Relaxed structures: MgSe/MgSe0.9375Te0.0625 on MgSe(001)

Each layer is strained to the substrate's lattice, and an alloy is one quasirandom cell.

Bulk MgSe0.9375Te0.0625, strained in its (001) plane (16 Mg, 15 Se and 1 Te atoms), relaxed in r2SCAN+rVV10:
32
Lattice="8.3919 0 0 0 8.3919 0 0 0 12.016" pbc="T T T"
Mg 8.39 0.024 0.752
Mg 0.007 4.175 0.75
Mg 4.196 0.085 0.863
Mg 4.214 4.063 0.854
Se 2.069 0.016 2.288
Se 6.321 0.012 2.292
Se 2.083 4.177 2.281
Se 6.33 4.18 2.291
Mg 2.091 2.1 3.781
Mg 6.303 2.097 3.782
Mg 2.098 6.292 3.754
Mg 6.293 6.291 3.77
Se 0.001 2.097 5.25
Se 4.197 2.119 5.261
Se 0.002 6.292 5.253
Se 4.192 6.315 5.258
Mg 8.383 0.012 6.723
Mg 8.382 4.182 6.724
Mg 4.192 0.026 6.759
Mg 4.193 4.223 6.758
Se 2.075 0.024 8.224
Se 6.307 0.024 8.226
Se 2.076 4.174 8.223
Se 6.306 4.175 8.227
Mg 1.983 6.294 9.668
Mg 6.409 6.295 9.669
Mg 2.098 2.098 9.756
Mg 6.294 2.098 9.758
Se 0 2.099 11.252
Se 4.197 2.075 11.259
Se 0.001 6.296 11.285
Te 4.197 6.275 11.266

A superlattice of the two layers (48 Mg, 47 Se and 1 Te atoms), relaxed in r2SCAN:
96
Lattice="8.3919 0 0 0 8.3919 0 0 0 35.8004" pbc="T T T"
Mg 0.001 4.209 0.742
Mg 4.196 4.199 0.721
Mg 0.001 8.378 0.742
Mg 4.197 8.387 0.721
Se 2.104 4.2 2.216
Se 6.289 4.201 2.216
Se 2.104 8.388 2.216
Se 6.289 8.388 2.216
Mg 2.1 2.098 3.698
Mg 6.293 2.098 3.698
Mg 2.102 6.294 3.706
Mg 6.291 6.294 3.705
Se 0.001 2.098 5.182
Se 4.197 2.098 5.186
Se 0.001 6.294 5.186
Se 4.197 6.294 5.193
Mg 0.001 0.001 6.671
Mg 4.197 0.002 6.674
Mg 0.001 4.195 6.67
Mg 4.197 4.194 6.674
Se 2.098 0.001 8.157
Se 6.295 0.001 8.157
Se 2.098 4.195 8.157
Se 6.295 4.195 8.157
Mg 2.098 2.098 9.644
Mg 6.295 2.098 9.644
Mg 2.098 6.294 9.642
Mg 6.295 6.294 9.642
Se 0.001 2.098 11.129
Se 4.197 2.098 11.128
Se 0.001 6.293 11.127
Se 4.197 6.294 11.127
Mg 4.196 0 12.614
Mg 0 4.196 12.614
Mg 4.196 4.196 12.614
Mg 0.001 8.391 12.614
Se 2.098 4.196 14.1
Se 6.295 4.196 14.1
Se 2.098 8.391 14.099
Se 6.295 8.391 14.099
Mg 2.098 2.097 15.583
Mg 6.295 2.097 15.583
Mg 2.103 6.294 15.589
Mg 6.29 6.294 15.589
Se 0 2.098 17.074
Se 4.196 2.095 17.071
Se 0 6.294 17.071
Se 4.196 6.292 17.071
Mg 0.001 4.199 18.557
Mg 4.198 4.194 18.557
Mg 0 8.39 18.557
Mg 4.196 8.387 18.558
Se 2.102 4.202 20.043
Se 6.292 4.202 20.043
Se 2.101 8.387 20.043
Se 6.291 8.387 20.043
Mg 2.11 2.099 21.521
Mg 6.283 2.098 21.521
Mg 2.102 6.294 21.538
Mg 6.29 6.294 21.54
Se 0 2.097 22.98
Se 4.196 2.1 23.024
Se 0.001 6.293 23.024
Se 4.196 6.296 23.036
Mg 0 0.023 24.482
Mg 4.196 0.006 24.522
Mg -0.001 4.172 24.482
Mg 4.195 4.196 24.523
Se 2.078 0.029 25.989
Se 6.314 0.029 25.989
Se 2.078 4.168 25.989
Se 6.313 4.168 25.989
Mg 1.987 6.294 27.424
Mg 6.405 6.295 27.424
Mg 2.094 2.099 27.531
Mg 6.298 2.098 27.531
Se 0 2.1 29.031
Se 4.196 2.095 29.028
Se 0 6.296 29.037
Te 4.196 6.291 29.033
Mg 0 0.008 30.533
Mg 0.001 4.191 30.533
Mg 4.196 0.107 30.643
Mg 4.198 4.082 30.642
Se 2.068 0.02 32.075
Se 6.323 0.02 32.075
Se 2.07 4.175 32.075
Se 6.325 4.175 32.075
Mg 2.094 6.293 33.54
Mg 6.298 6.293 33.541
Mg 2.073 2.098 33.583
Mg 6.32 2.097 33.583
Se 4.196 2.098 35.038
Se 0.001 6.293 35.037
Se 4.196 6.294 35.024
Se 0.001 2.097 35.087
